Relaxed structures: AgAlO2

Films of AgAlO2 with (110) faces were cut to different thicknesses. Each has the bulk's composition, and bare surfaces. Indices refer to the conventional cell of the ordered crystal (I-42d). The in-plane lattice was held at the bulk's, and all atoms relaxed.

AgAlO2 (I-42d), relaxed in HSE06:
{"group": "I-42d", "cell": {"a": 4.988, "c": 8.195}, "sites": [["Ag", "4a", 0, 0, 0], ["Al", "4b", 0, 0, 0.5], ["O", "8d", 0.1415, 0.75, 0.625]]}

The (110) surface of AgAlO2 (I-42d), 5.2 Å film, relaxed in HSE06:
12
Lattice="5.4061 0.0528 0 -0.8554 5.3383 0 0 0 17.1889" pbc="T T F"
O 2.832 4.754 6.472
Ag 1.851 2.892 6.556
Al 4.265 5.294 7.144
O 0.203 1.545 7.228
O -0.148 4.218 8.082
Ag 2.67 0.054 8.594
Al -0.298 2.559 8.594
O 3.498 2.186 9.107
O 0.787 2.237 9.961
Al 2.323 2.994 10.045
Ag 5.141 0.438 10.633
O 2.615 4.497 10.717

The (110) surface of AgAlO2 (I-42d), 5.2 Å film, relaxed in PBEsol:
12
Lattice="5.4017 0 0 -0.9067 5.3251 0 0 0 17.1889" pbc="T T F"
O 2.847 4.712 6.423
Ag 1.843 2.942 6.732
O 0.217 1.612 7.205
Al 4.24 5.278 7.194
O -0.175 4.272 8.18
Al -0.35 2.575 8.594
Ag 1.878 5.254 8.594
O 3.409 2.118 9.009
O 0.694 2.178 9.984
Al 2.251 2.921 9.995
Ag 5.058 0.352 10.457
O 2.575 4.391 10.766

The (110) surface of AgAlO2 (I-42d), 5.2 Å film, relaxed in r2SCAN:
12
Lattice="5.3895 0.0597 0 -0.8458 5.3231 0 0 0 17.1889" pbc="T T F"
O 2.835 4.762 6.451
Ag 1.896 2.894 6.666
Al 4.265 5.303 7.141
O 0.216 1.562 7.222
O -0.149 4.227 8.11
Ag 2.679 0.043 8.594
Al -0.302 2.559 8.594
O 3.469 2.189 9.079
O 0.768 2.217 9.967
Al 2.303 2.979 10.048
Ag 5.127 0.396 10.523
O 2.597 4.48 10.738

The (110) surface of AgAlO2 (I-42d), 7.0 Å film, relaxed in HSE06:
16
Lattice="5.4061 0.0528 0 -0.8554 5.3383 0 0 0 18.9311" pbc="T T F"
O 2.902 4.769 6.37
Ag 1.891 2.921 6.501
Al 4.3 5.343 7.09
O 0.21 1.608 7.161
O -0.112 4.305 8.073
Ag 2.622 0.372 8.217
Al -0.261 2.623 8.556
O 3.519 2.267 9.047
O 0.816 2.24 9.884
Al 2.442 2.649 10.375
Ag 5.325 0.398 10.714
O 2.591 4.332 10.858
O 2.914 1.634 11.77
Al 1.597 5.316 11.842
Ag 4.594 2.947 12.43
O 0.199 4.743 12.561

The (110) surface of AgAlO2 (I-42d), 7.0 Å film, relaxed in PBEsol:
16
Lattice="5.4017 0 0 -0.9067 5.3251 0 0 0 18.9311" pbc="T T F"
O 2.884 4.658 6.389
Ag 1.884 2.878 6.704
O 0.178 1.648 7.167
Al 4.238 5.299 7.169
O -0.163 4.353 8.208
Ag 2.673 0.282 8.25
Al -0.311 2.633 8.581
O 3.443 2.211 9.006
O 0.742 2.211 9.925
Al 2.39 2.633 10.35
Ag -0.027 0.282 10.681
O 2.538 4.353 10.723
O 2.879 1.648 11.764
Al 1.537 5.299 11.762
Ag 4.584 2.878 12.227
O 0.183 4.658 12.542

The (110) surface of AgAlO2 (I-42d), 7.0 Å film, relaxed in r2SCAN:
16
Lattice="5.3895 0.0597 0 -0.8458 5.3231 0 0 0 18.9311" pbc="T T F"
O 2.905 4.747 6.389
Ag 1.953 2.883 6.65
Al 4.292 5.355 7.109
O 0.199 1.631 7.171
O -0.123 4.328 8.139
Ag 2.639 0.313 8.298
Al -0.282 2.631 8.565
O 3.475 2.276 9.026
O 0.781 2.246 9.905
Al 2.413 2.661 10.366
Ag 5.333 0.343 10.633
O 2.571 4.358 10.792
O 2.894 1.66 11.761
Al 1.597 5.325 11.822
Ag 4.648 2.912 12.281
O 0.21 4.717 12.542

The (110) surface of AgAlO2 (I-42d), 8.7 Å film, relaxed in HSE06:
20
Lattice="5.4061 0.0528 0 -0.8554 5.3383 0 0 0 20.6733" pbc="T T F"
O 2.877 4.778 6.393
Ag 1.895 2.912 6.581
Al 4.274 5.358 7.103
O 0.188 1.616 7.198
O -0.203 4.305 8.15
Ag 2.701 0.121 8.451
Al -0.367 2.6 8.573
O 3.382 2.267 8.968
O 0.665 2.237 9.957
Ag 5.335 0.113 10.337
Al 2.343 2.638 10.337
O 2.457 4.36 10.716
O 2.884 1.677 11.706
Al 1.926 5.317 12.1
Ag 4.885 2.708 12.223
O 0.273 4.868 12.523
O 2.99 4.935 13.475
Al -0.014 0.278 13.571
Ag 1.998 3.034 14.092
O 0.323 1.753 14.281

The (110) surface of AgAlO2 (I-42d), 8.7 Å film, relaxed in PBEsol:
20
Lattice="5.4017 0 0 -0.9067 5.3251 0 0 0 20.6733" pbc="T T F"
O 2.932 4.735 6.364
Ag 1.88 3 6.744
Al 5.183 0.033 7.174
O 0.225 1.702 7.211
O -0.196 4.376 8.261
Ag 2.819 0.067 8.459
Al -0.378 2.645 8.603
O 3.352 2.231 8.95
O 0.628 2.222 9.998
Ag 5.256 0.123 10.337
Al 2.323 2.599 10.337
O 2.41 4.333 10.675
O 2.859 1.646 11.723
Al 1.824 5.253 12.07
Ag 4.902 2.535 12.214
O 0.149 4.784 12.413
Al 5.333 0.21 13.499
O 2.855 4.817 13.462
Ag 1.853 2.968 13.929
O 0.319 1.64 14.309

The (110) surface of AgAlO2 (I-42d), 8.7 Å film, relaxed in r2SCAN:
20
Lattice="5.3895 0.0597 0 -0.8458 5.3231 0 0 0 20.6733" pbc="T T F"
O 2.882 4.78 6.381
Ag 1.928 2.92 6.695
Al 4.277 5.362 7.105
O 0.2 1.627 7.209
O -0.198 4.306 8.174
Ag 2.718 0.1 8.476
Al -0.371 2.6 8.581
O 3.358 2.271 8.962
O 0.649 2.241 9.974
Ag 5.339 0.102 10.337
Al 2.329 2.643 10.337
O 2.443 4.367 10.699
O 2.868 1.691 11.712
Al 1.918 5.312 12.092
Ag 4.901 2.687 12.198
O 0.265 4.855 12.499
O 2.973 4.912 13.464
Al -0.024 0.267 13.568
Ag 1.989 2.992 13.978
O 0.315 1.739 14.292

The (110) surface of AgAlO2 (I-42d), 10.5 Å film, relaxed in HSE06:
24
Lattice="5.4061 0.0528 0 -0.8554 5.3383 0 0 0 22.4154" pbc="T T F"
O 2.88 4.807 6.384
Ag 1.897 2.943 6.568
Al 4.279 5.383 7.096
O 0.196 1.641 7.188
O -0.195 4.329 8.136
Ag 2.715 0.151 8.45
Al -0.351 2.627 8.562
O 3.409 2.292 8.989
O 0.694 2.273 9.939
Al 2.36 2.702 10.332
Ag 0.007 0.034 10.373
O 2.441 4.433 10.672
O 2.869 1.764 11.743
Ag -0.421 2.703 12.043
Al 2.788 0.033 12.084
O 0.266 4.942 12.477
O 2.982 4.961 13.427
Al -0.779 5.296 13.853
Ag 2.287 2.82 13.966
O 0.233 1.66 14.279
O -0.232 4.31 15.227
Al 4.706 2.714 15.319
Ag 2.325 0.274 15.847
O 3.308 2.138 16.031

The (110) surface of AgAlO2 (I-42d), 10.5 Å film, relaxed in PBEsol:
24
Lattice="5.4017 0 0 -0.9067 5.3251 0 0 0 22.4154" pbc="T T F"
O 2.899 4.719 6.375
Ag 1.858 2.977 6.753
Al 5.158 0.011 7.179
O 0.202 1.68 7.218
O -0.207 4.352 8.247
Ag 2.803 0.073 8.46
Al -0.393 2.627 8.609
O 3.34 2.228 8.977
O 0.623 2.219 9.998
Al 2.304 2.644 10.34
Ag 5.339 0.041 10.369
O 2.374 4.385 10.655
O 2.827 1.722 11.761
Ag 4.886 2.704 12.047
Al 1.851 5.307 12.076
O 0.17 4.881 12.417
O 2.886 4.89 13.439
Al -0.846 5.29 13.806
Ag 2.35 2.736 13.955
O 0.246 1.69 14.168
Al 4.705 2.674 15.237
O -0.251 4.342 15.198
Ag 2.312 0.314 15.663
O 3.353 2.057 16.04

The (110) surface of AgAlO2 (I-42d), 10.5 Å film, relaxed in r2SCAN:
24
Lattice="5.3895 0.0597 0 -0.8458 5.3231 0 0 0 22.4154" pbc="T T F"
O 2.883 4.791 6.375
Ag 1.933 2.93 6.686
Al 4.277 5.376 7.1
O 0.2 1.643 7.196
O -0.186 4.324 8.158
Ag 2.718 0.147 8.455
Al -0.353 2.621 8.57
O 3.386 2.296 8.986
O 0.681 2.263 9.951
Al 2.344 2.705 10.336
Ag 0.007 0.022 10.367
O 2.426 4.436 10.664
O 2.849 1.775 11.751
Ag -0.416 2.683 12.048
Al 2.767 0.043 12.08
O 0.258 4.925 12.465
O 2.963 4.957 13.429
Al -0.776 5.282 13.845
Ag 2.295 2.809 13.961
O 0.236 1.663 14.257
O -0.223 4.304 15.219
Al 4.7 2.714 15.316
Ag 2.356 0.268 15.73
O 3.306 2.129 16.04
